Relaxed structures from a DFT study of randomly placed P atoms on Si sites in WSi2 (I4/mmm); 5.8 per 100 lattice sites, or 9% of the Si sites

They can include metastable forms, forms that only their symmetry keeps from distorting, and reference structures, such as a clean host or a free molecule. Many lattices were held, and may come from another functional. Learned potentials proposed many of the starting structures, and made any amorphous part.

A periodic cell (11 P, 115 Si and 63 W atoms), relaxed in PBEsol with the lattice free:
189
Lattice="-11.1958 4.799 3.9079 6.397 9.5929 7.8203 1.596 7.9958 -11.73" pbc="T T T"
Si 1.6 7.991 -9.117
Si -4.813 11.208 -9.109
Si -1.596 11.21 -9.109
Si 1.595 11.197 -9.119
W 0.005 6.398 -7.82
W -3.205 9.594 -7.813
W -0.01 9.595 -7.821
W -6.402 12.796 -7.817
W -3.203 12.788 -7.802
Si -1.591 7.994 -6.526
Si 1.586 8.014 -6.53
Si -8.003 11.196 -6.52
Si -4.828 11.193 -6.539
Si -1.576 11.197 -6.541
Si 1.595 11.198 -6.531
Si -3.193 6.399 -5.257
Si -0.013 6.401 -5.245
Si -6.414 9.594 -5.207
P -3.197 9.59 -5.21
Si 0.003 9.59 -5.205
Si 3.197 9.607 -5.209
Si -6.413 12.793 -5.211
P -3.199 12.803 -5.2
Si 0.01 12.793 -5.214
Si 3.189 12.797 -5.212
Si -6.398 15.996 -5.202
Si -0.001 15.991 -5.203
Si 3.196 15.993 -5.204
W -1.614 4.815 -3.903
W 1.608 4.817 -3.913
W -4.755 7.992 -3.91
W -1.613 7.972 -3.875
W 1.59 7.96 -3.906
W -7.992 11.191 -3.886
W -4.768 11.192 -3.937
W -1.632 11.182 -3.935
W 1.596 11.189 -3.915
W -8 14.387 -3.907
W -4.78 14.371 -3.927
W -1.618 14.361 -3.926
W 1.598 14.39 -3.907
W 4.812 14.374 -3.921
W -4.799 17.588 -3.886
W -1.601 17.586 -3.908
Si 0.004 3.191 -2.611
P -3.217 6.378 -2.634
P 0.023 6.376 -2.635
Si -9.62 9.595 -2.624
Si -6.368 9.599 -2.633
Si -3.213 9.617 -2.585
Si 0.011 9.612 -2.619
Si 3.201 9.593 -2.617
Si -6.385 12.808 -2.625
Si -3.201 12.792 -2.579
Si -0.004 12.797 -2.617
Si 3.2 12.795 -2.609
Si -6.415 15.983 -2.624
Si -3.187 15.975 -2.624
Si 0 15.991 -2.615
Si 3.195 15.982 -2.613
Si 6.392 15.99 -2.618
Si -4.817 4.782 -1.285
Si -1.602 4.761 -1.291
Si 1.609 4.783 -1.286
P -7.995 7.987 -1.289
Si -4.817 8.009 -1.3
P -1.602 8.031 -1.256
Si 1.62 8.015 -1.293
P -7.999 11.198 -1.292
Si -4.8 11.197 -1.297
Si -1.595 11.206 -1.303
Si 1.602 11.199 -1.336
Si 4.788 11.191 -1.292
Si -4.805 14.387 -1.299
Si -1.603 14.394 -1.296
Si 1.596 14.385 -1.292
Si 4.792 14.39 -1.292
P -4.8 17.592 -1.275
Si -1.598 17.588 -1.299
Si 1.58 17.577 -1.29
Si 4.806 17.581 -1.292
Si -1.604 20.789 -1.292
W 0 0.002 0.001
W -3.222 3.186 0.015
W -0.002 3.204 -0.003
W -6.412 6.42 -0.02
W -3.184 6.414 -0.047
W -0.027 6.42 -0.049
W 3.189 6.401 0.004
W -6.439 9.6 -0.029
W -3.189 9.574 -0.017
W -0.001 9.594 -0.006
W 3.177 9.618 0.016
W -6.43 12.772 -0.017
W -3.206 12.79 0.003
W 0.014 12.771 0.014
W 3.176 12.772 0.042
W 6.395 12.787 0.011
W -6.385 16.009 -0.014
W -3.222 16.006 -0.016
W -0.013 15.984 0.002
W 3.196 15.993 -0.002
W -3.219 19.17 -0.012
W -0.004 19.184 0.005
Si -1.592 1.6 1.302
Si -7.997 4.798 1.295
Si -4.8 4.808 1.304
Si -1.601 4.804 1.287
Si 1.595 4.799 1.295
Si -7.998 7.998 1.336
Si -4.801 7.996 1.293
Si -1.604 7.987 1.332
Si 1.594 7.983 1.298
Si -7.992 11.194 1.341
Si -4.808 11.196 1.296
Si -1.614 11.193 1.297
P 1.58 11.176 1.26
Si 4.821 11.175 1.296
Si -4.804 14.396 1.294
Si -1.609 14.391 1.293
Si 1.577 14.412 1.296
Si 4.81 14.398 1.285
Si -4.801 17.591 1.339
Si -1.608 17.586 1.3
Si 1.576 17.58 1.288
Si -9.598 6.397 2.614
Si -6.398 6.394 2.616
Si -3.204 6.393 2.607
Si 0.002 6.396 2.604
Si 3.204 6.391 2.619
Si -6.393 9.591 2.615
Si -3.205 9.594 2.614
Si -0.014 9.585 2.616
Si 3.214 9.569 2.615
Si -6.398 12.793 2.613
Si -3.205 12.789 2.615
Si -0.026 12.809 2.614
P 3.22 12.807 2.64
Si 6.401 12.795 2.612
Si -3.2 15.987 2.614
Si -0.004 15.995 2.617
Si -3.194 19.19 2.616
W -1.601 4.804 3.905
W 1.601 4.802 3.91
W -8 7.999 3.914
W -4.798 7.987 3.907
W -1.599 7.997 3.91
W 1.598 8.007 3.905
W -4.801 11.19 3.906
W -1.593 11.195 3.905
W 1.623 11.224 3.86
W 4.784 11.217 3.898
W -4.803 14.388 3.906
W -1.598 14.397 3.911
W 1.645 14.397 3.911
W -1.594 17.591 3.937
Si -9.596 6.402 5.207
Si -6.412 6.412 5.2
Si -3.183 6.413 5.198
Si 0.001 6.402 5.203
Si 3.185 6.414 5.201
Si -6.398 9.594 5.212
Si -3.198 9.594 5.204
Si -0.002 9.593 5.201
Si 3.197 9.596 5.202
Si -6.397 12.791 5.202
Si -3.202 12.789 5.205
Si 0.001 12.789 5.198
Si 3.197 12.78 5.248
Si -3.218 15.973 5.2
Si 0.005 15.973 5.201
Si -4.798 8.009 6.519
Si 4.798 8.005 6.524
Si -4.799 11.19 6.525
Si -1.598 11.191 6.523
Si 1.594 11.189 6.476
Si 4.8 11.187 6.527
Si -4.795 14.389 6.528
Si -1.597 14.376 6.519
W 0.018 9.614 7.835
W 3.179 9.614 7.834
W -6.395 12.795 7.823
W -3.195 12.797 7.821
W 0.016 12.778 7.833
W -3.177 16.016 7.802
Si -4.783 11.206 9.111
Si -1.61 11.194 9.122
P 1.594 11.189 9.105
Si -4.795 14.392 9.116

A periodic cell (11 P, 115 Si and 63 W atoms), relaxed in PBEsol with the lattice free:
189
Lattice="-11.1941 4.7959 3.9094 6.3968 9.5948 7.8155 -1.5971 7.9973 -11.727" pbc="T T T"
Si -1.591 7.992 -9.11
Si -7.99 11.208 -9.108
P -4.794 11.196 -9.092
Si -1.583 11.186 -9.116
W -6.378 9.617 -7.837
W -3.209 9.611 -7.834
W 0.006 9.593 -7.799
W -9.592 12.791 -7.815
W -6.373 12.786 -7.804
Si -4.793 7.988 -6.529
Si -1.611 7.974 -6.53
Si -11.206 11.198 -6.533
Si -8 11.185 -6.539
Si -4.782 11.175 -6.49
Si -1.613 11.204 -6.531
Si -3.197 6.394 -5.202
Si -0.002 6.39 -5.21
P -9.591 9.589 -5.198
Si -6.387 9.576 -5.217
Si -3.202 9.587 -5.207
P 0 9.592 -5.186
Si -9.604 12.799 -5.211
P -6.395 12.782 -5.193
Si -3.187 12.79 -5.206
Si 0.002 12.794 -5.212
Si -9.603 15.984 -5.204
P -6.391 15.997 -5.195
Si -3.206 15.975 -5.207
Si 0.004 15.962 -5.212
Si 3.217 15.975 -5.202
W -1.597 4.798 -3.905
W -8.008 8.017 -3.926
W -4.796 7.997 -3.908
W -1.582 8.016 -3.923
W -11.168 11.177 -3.925
W -7.987 11.195 -3.941
W -4.818 11.213 -3.919
W -1.585 11.176 -3.925
W 1.575 11.173 -3.929
W -7.966 14.389 -3.937
W -4.833 14.386 -3.939
W -1.605 14.393 -3.921
W 1.603 14.389 -3.92
W -7.969 17.569 -3.923
Si -0.001 3.205 -2.612
Si -6.397 6.4 -2.61
Si -3.198 6.402 -2.609
Si -0.006 6.4 -2.613
Si -9.591 9.591 -2.575
Si -6.396 9.593 -2.606
Si -3.199 9.594 -2.612
Si -0.006 9.6 -2.566
Si -9.575 12.77 -2.623
Si -6.397 12.787 -2.572
Si -3.201 12.787 -2.615
Si 0 12.79 -2.619
Si 3.198 12.787 -2.616
Si -9.575 16 -2.62
Si -6.392 15.983 -2.577
Si -3.195 15.98 -2.618
Si 0.002 15.99 -2.629
Si 3.197 15.99 -2.622
Si -0.006 19.165 -2.623
Si -4.797 4.8 -1.288
Si -1.6 4.798 -1.291
Si -11.196 7.995 -1.294
Si -7.989 7.998 -1.292
Si -4.801 8 -1.29
Si -1.599 7.997 -1.29
Si 1.596 8.004 -1.339
Si -7.99 11.186 -1.29
Si -4.799 11.186 -1.291
Si -1.601 11.196 -1.294
Si 1.6 11.194 -1.294
Si -7.994 14.386 -1.304
Si -4.793 14.387 -1.301
Si -1.594 14.39 -1.305
Si 1.601 14.385 -1.304
Si -7.996 17.584 -1.292
Si -4.808 17.572 -1.295
Si -1.586 17.573 -1.299
Si 1.604 17.575 -1.316
Si -4.808 20.795 -1.292
W -0.004 0.002 -0.002
W -3.197 3.203 0.027
W 0.003 3.207 0.009
W -9.603 6.396 0.003
W -6.398 6.397 0.01
W -3.194 6.391 0.008
W 0.022 6.42 0.019
W -9.592 9.596 0.009
W -6.392 9.593 0.027
W -3.196 9.595 0.007
W 0.02 9.578 0.047
W 3.18 9.578 0.011
W -9.618 12.812 -0.022
W -6.401 12.788 0.005
W -3.198 12.799 -0.006
W 0.002 12.791 -0.003
W 3.205 12.792 -0.005
W -6.401 15.983 -0.001
W -3.197 15.995 -0.011
W 0.006 15.99 -0.011
W 3.205 15.989 -0.009
W -6.386 19.182 -0.008
W -3.193 19.185 -0.009
Si -1.59 1.582 1.289
Si -8.004 4.811 1.304
Si -4.812 4.811 1.301
Si -1.578 4.816 1.291
Si 1.604 4.794 1.298
Si -8.015 7.983 1.291
Si -4.787 7.984 1.3
Si -1.619 7.984 1.298
P 1.623 7.978 1.264
Si -8.01 11.21 1.292
Si -4.783 11.216 1.29
Si -1.615 11.218 1.286
Si 1.617 11.227 1.298
Si -7.999 14.394 1.291
Si -4.798 14.394 1.292
Si -1.596 14.394 1.29
Si 1.606 14.394 1.292
Si 4.799 14.391 1.291
Si -4.806 17.572 1.285
Si -1.585 17.573 1.28
Si -9.6 6.4 2.619
Si -6.393 6.39 2.618
Si -3.203 6.408 2.619
Si -0.008 6.383 2.615
Si 3.212 6.39 2.622
Si -9.605 9.602 2.612
P -6.393 9.593 2.632
Si -3.196 9.597 2.605
P -0.016 9.626 2.592
Si 3.219 9.615 2.574
Si -6.397 12.804 2.609
Si -3.196 12.799 2.615
Si 0.007 12.808 2.606
Si 3.202 12.797 2.617
Si -6.395 15.992 2.613
Si -3.195 15.982 2.605
Si 0.005 15.99 2.611
Si -6.403 19.185 2.601
W -1.618 4.783 3.894
W 1.6 4.801 3.907
W -7.972 8.019 3.9
W -4.807 8.01 3.921
W -1.561 8.029 3.912
W 1.591 8.03 3.893
W -7.992 11.196 3.91
W -4.812 11.172 3.898
W -1.562 11.167 3.903
W 1.592 11.157 3.922
W 4.772 11.177 3.926
W -4.8 14.391 3.912
W -1.598 14.392 3.91
W 1.6 14.388 3.913
W -4.776 17.608 3.891
Si -9.598 6.394 5.212
Si -6.425 6.398 5.19
Si -3.164 6.399 5.188
Si 0.003 6.393 5.202
Si 3.196 6.392 5.2
Si -6.413 9.613 5.237
Si -3.192 9.612 5.2
P 0.001 9.597 5.241
P 3.201 9.598 5.194
Si -6.384 12.794 5.207
Si -3.201 12.807 5.203
Si 0.002 12.809 5.21
Si 3.198 12.806 5.219
Si -6.391 15.999 5.201
Si -3.197 15.997 5.203
Si -4.791 11.207 6.517
Si -1.614 11.213 6.486
Si 1.603 11.236 6.536
Si 4.808 11.218 6.531
Si -4.8 14.397 6.524
Si -1.602 14.396 6.525
W -3.195 9.587 7.806
W -0.02 9.606 7.797
W 3.191 9.596 7.788
W -6.423 12.811 7.83
W -3.191 12.773 7.831
W -0.022 12.775 7.837
Si -4.805 11.188 9.112
P -1.601 11.19 9.099
Si -4.794 14.396 9.116

A periodic cell (11 P, 115 Si and 63 W atoms), relaxed in PBEsol with the lattice free:
189
Lattice="-4.7952 -4.799 11.7197 -9.5964 9.5988 -0.0021 -6.4008 -9.6002 -7.817" pbc="T T T"
Si -8.008 -8.011 -6.525
Si -11.203 -4.802 -6.524
Si -14.399 -1.6 -6.518
Si -9.602 -6.403 -5.208
Si -6.42 -6.414 -5.214
Si -12.8 -3.196 -5.202
Si -9.609 -3.202 -5.21
Si -15.998 -0.009 -5.201
Si -12.8 -0.016 -5.204
W -8 -8.002 -3.909
W -14.4 -4.794 -3.912
W -11.193 -4.801 -3.912
W -7.974 -4.784 -3.933
W -4.795 -4.8 -3.928
W -14.395 -1.591 -3.886
W -11.196 -1.592 -3.909
W -7.978 -1.621 -3.929
W -14.381 1.619 -3.918
W -11.214 1.629 -3.921
Si -9.601 -9.602 -2.606
Si -12.796 -6.403 -2.619
Si -9.598 -6.4 -2.619
Si -6.407 -6.4 -2.614
Si -16.016 -3.217 -2.627
Si -12.778 -3.215 -2.624
Si -9.596 -3.202 -2.62
Si -6.406 -3.204 -2.579
Si -3.218 -3.198 -2.617
Si -16.017 0.013 -2.62
Si -12.78 0.016 -2.62
Si -9.595 -0.001 -2.616
Si -6.412 -0.005 -2.614
Si -12.808 3.19 -2.567
Si -9.582 3.187 -2.622
Si -11.194 -8.004 -1.336
Si -8.005 -8.002 -1.292
Si -14.394 -4.811 -1.309
Si -11.196 -4.802 -1.297
Si -8.004 -4.804 -1.3
Si -4.804 -4.802 -1.297
Si -17.615 -1.601 -1.298
P -14.396 -1.602 -1.282
Si -11.186 -1.604 -1.303
Si -8.003 -1.601 -1.301
Si -4.812 -1.618 -1.294
Si -1.587 -1.612 -1.294
Si -14.395 1.611 -1.297
Si -11.194 1.594 -1.295
Si -8 1.602 -1.298
Si -4.822 1.61 -1.292
P -11.197 4.797 -1.341
Si -7.989 4.801 -1.301
W -9.597 -12.795 0.026
W -12.777 -9.583 0.014
W -9.613 -9.586 0.046
W -15.991 -6.396 -0.01
W -12.776 -6.417 0.01
W -9.611 -6.423 0.016
W -6.392 -6.402 0
W -15.979 -3.182 -0.02
W -12.816 -3.181 -0.02
W -9.598 -3.204 -0.007
W -6.397 -3.205 -0.002
W -3.165 -3.231 -0.005
W -15.983 -0.018 -0.018
W -12.817 -0.013 -0.016
W -9.599 0.003 -0.006
W -6.397 -0.005 -0.009
W -3.196 -0.011 -0.027
W -12.763 3.231 0.024
W -9.628 3.233 -0.002
W -6.404 3.203 -0.004
W -3.195 3.189 -0.005
W -9.621 6.376 0.002
Si -11.229 -11.208 1.28
Si -14.409 -7.997 1.29
P -11.217 -7.978 1.27
Si -7.977 -7.98 1.292
Si -17.572 -4.814 1.284
Si -14.394 -4.799 1.284
Si -11.196 -4.786 1.292
Si -7.998 -4.796 1.289
Si -4.817 -4.782 1.293
Si -17.567 -1.605 1.286
Si -14.391 -1.605 1.331
Si -11.195 -1.6 1.287
Si -7.999 -1.601 1.293
Si -4.797 -1.596 1.289
Si -1.605 -1.59 1.296
Si -14.403 1.588 1.283
Si -11.178 1.581 1.288
Si -7.996 1.599 1.29
Si -4.8 1.592 1.288
P -11.171 4.822 1.309
Si -7.988 4.802 1.299
Si -12.814 -9.611 2.613
P -9.573 -9.617 2.639
Si -15.994 -6.397 2.608
Si -12.811 -6.384 2.613
Si -9.581 -6.38 2.613
Si -6.4 -6.396 2.608
P -19.186 -3.209 2.624
Si -15.987 -3.199 2.608
Si -12.793 -3.201 2.607
Si -9.592 -3.195 2.608
Si -6.395 -3.194 2.614
Si -3.215 -3.174 2.61
Si -15.986 -0.002 2.572
Si -12.792 -0.009 2.604
Si -9.595 -0.004 2.612
Si -6.397 -0.004 2.612
Si -3.201 0 2.603
P -12.814 3.18 2.638
Si -9.571 3.182 2.608
Si -6.394 3.195 2.61
Si -9.574 6.425 2.617
W -11.18 -14.38 3.885
W -11.154 -11.195 3.879
W -17.594 -7.989 3.903
W -14.384 -7.997 3.9
W -11.172 -8.025 3.886
W -8.003 -8.039 3.906
W -17.613 -4.769 3.891
W -14.399 -4.793 3.902
W -11.198 -4.81 3.898
W -7.987 -4.805 3.9
W -4.775 -4.819 3.892
W -17.601 -1.583 3.916
W -14.422 -1.581 3.925
W -11.201 -1.6 3.902
W -7.996 -1.603 3.91
W -4.796 -1.603 3.914
W -14.402 1.595 3.908
W -11.221 1.621 3.883
W -7.999 1.597 3.906
W -4.795 1.595 3.902
W -11.216 4.781 3.863
W -11.194 7.997 3.907
Si -12.809 -9.611 5.185
Si -9.607 -9.593 5.234
Si -15.994 -6.399 5.197
Si -12.806 -6.387 5.187
Si -9.588 -6.391 5.185
Si -6.391 -6.388 5.204
Si -19.207 -3.216 5.233
Si -15.979 -3.22 5.202
Si -12.794 -3.199 5.195
Si -9.596 -3.196 5.197
Si -6.391 -3.192 5.203
Si -3.198 -3.203 5.207
P -15.974 0.015 5.179
Si -12.783 0.001 5.201
Si -9.592 -0.001 5.197
Si -6.398 -0.003 5.205
Si -12.787 3.207 5.236
Si -9.599 3.201 5.192
P -11.199 -7.998 6.525
Si -8.001 -7.978 6.513
Si -14.39 -4.801 6.519
Si -11.193 -4.793 6.508
Si -8.002 -4.8 6.474
Si -4.795 -4.791 6.522
Si -14.37 -1.612 6.52
Si -11.192 -1.602 6.515
Si -7.996 -1.601 6.52
Si -4.788 -1.596 6.526
Si -14.379 1.612 6.524
Si -11.186 1.601 6.514
Si -7.994 1.601 6.514
Si -11.191 4.807 6.514
P -17.611 -1.617 6.551
W -9.6 -6.403 7.804
W -6.419 -6.391 7.825
W -12.79 -3.204 7.809
W -9.578 -3.226 7.823
W -6.414 -3.227 7.831
W -16.014 -0.014 7.797
W -12.802 0.003 7.81
W -9.596 -0.002 7.808
W -12.793 3.211 7.818
P -8.002 -4.801 9.084
Si -4.801 -4.816 9.107
Si -11.194 -1.601 9.101
Si -8.002 -1.591 9.105
Si -14.381 1.611 9.098
Si -11.191 1.601 9.105
Si -6.393 -3.19 10.43
Si -9.599 0.001 10.425
Si -12.788 3.19 10.424
